Relaxed crystal structures

CaAu4Al2 (I4/mmm), relaxed in r2SCAN:
{"group": "I4/mmm", "cell": {"a": 6.851, "c": 5.442}, "sites": [["Ca", "2a", 0, 0, 0], ["Au", "8h", 0.2971, 0.2971, 0], ["Al", "4d", 0, 0.5, 0.25]]}

CaMg2Au4 (I4/mmm), relaxed in r2SCAN:
{"group": "I4/mmm", "cell": {"a": 7.003, "c": 5.591}, "sites": [["Ca", "2a", 0, 0, 0], ["Mg", "4d", 0, 0.5, 0.25], ["Au", "8h", 0.2997, 0.2997, 0]]}

CaAu4Ge2 (C2/m), relaxed in r2SCAN:
{"group": "C2/m", "cell": {"a": 7.576, "b": 5.935, "c": 6.685, "beta": 106.25}, "sites": [["Ca", "2a", 0, 0, 0], ["Au", "8j", 0.1674, 0.2449, 0.6701], ["Ge", "4i", 0.4541, 0, 0.8009]]}

NaSr2Au4 (R-3m), relaxed in r2SCAN:
{"group": "R-3m", "cell": {"a": 4.817, "c": 26.331}, "sites": [["Na", "3a", 0, 0, 0], ["Sr", "6c", 0, 0, 0.4287], ["Au", "6c", 0, 0, 0.1685], ["Au", "6c", 0, 0, 0.305]]}

CaAu4Si2 (Cmmm), relaxed in r2SCAN:
{"group": "Cmmm", "cell": {"a": 4.378, "b": 13.425, "c": 4.427}, "sites": [["Ca", "2a", 0, 0, 0], ["Au", "4i", 0, 0.3294, 0], ["Au", "4j", 0, 0.174, 0.5], ["Si", "4j", 0, 0.4118, 0.5]]}

PdAu4In2 (Cmmm), relaxed in r2SCAN:
{"group": "Cmmm", "cell": {"a": 7.721, "b": 8.688, "c": 4.032}, "sites": [["Pd", "2a", 0, 0, 0], ["Au", "4e", 0.25, 0.25, 0], ["Au", "4j", 0, 0.2531, 0.5], ["In", "4h", 0.2633, 0, 0.5]]}

NaSr2Au4 (P-1), relaxed in r2SCAN:
{"group": "P-1", "cell": {"a": 8.612, "b": 8.519, "c": 8.41, "alpha": 112.31, "beta": 115.34, "gamma": 116.58}, "sites": [["Na", "2i", 0.2974, 0.395, 0.0257], ["Sr", "2i", 0.0317, 0.2825, 0.4032], ["Sr", "2i", 0.3984, 0.0282, 0.2833], ["Au", "2i", 0.5558, 0.2171, 0.0463], ["Au", "2i", 0.0328, 0.5626, 0.2098], ["Au", "2i", 0.2247, 0.0561, 0.5522], ["Au", "1a", 0, 0, 0], ["Au", "1h", 0.5, 0.5, 0.5]]}

Na2LiAu4 (R-3m), relaxed in r2SCAN:
{"group": "R-3m", "cell": {"a": 4.611, "c": 22.957}, "sites": [["Li", "3a", 0, 0, 0], ["Na", "6c", 0, 0, 0.4311], ["Au", "6c", 0, 0, 0.1806], ["Au", "6c", 0, 0, 0.3055]]}

PdAu4In2 (I4/mmm), relaxed in r2SCAN:
{"group": "I4/mmm", "cell": {"a": 3.516, "c": 20.59}, "sites": [["Pd", "2a", 0, 0, 0], ["In", "4e", 0, 0, 0.4266], ["Au", "4e", 0, 0, 0.1417], ["Au", "4e", 0, 0, 0.2842]]}

CaAu4Ge2 (Cmmm), relaxed in r2SCAN:
{"group": "Cmmm", "cell": {"a": 4.494, "b": 13.614, "c": 4.516}, "sites": [["Ca", "2a", 0, 0, 0], ["Au", "4i", 0, 0.3219, 0], ["Au", "4j", 0, 0.1767, 0.5], ["Ge", "4j", 0, 0.4094, 0.5]]}
